Relaxed structures: Cu2Al3 with Ni on 2 of 8 Cu sites

The cell and atoms relaxed within their starting symmetry. The learned potential PET-MAD chose the sites of any additives.

The crystal (Al6Cu3Ni), relaxed in r2SCAN:
{"group": "Cm", "cell": {"a": 12.106, "b": 4.089, "c": 7.095, "beta": 125.77}, "sites": [["Al", "2a", 0.0062, 0.5, 0.5017], ["Al", "2a", 0.0084, 0, 0.0126], ["Al", "2a", 0.1739, 0, 0.5005], ["Al", "2a", 0.1752, 0.5, 0.0161], ["Al", "2a", 0.3192, 0.5, 0.4886], ["Al", "2a", 0.3238, 0, 0.9877], ["Cu", "2a", 0.0753, 0, 0.7421], ["Cu", "2a", 0.4219, 0.5, 0.2557], ["Cu", "2a", 0.4237, 0, 0.7556], ["Ni", "2a", 0.0725, 0.5, 0.2393]]}
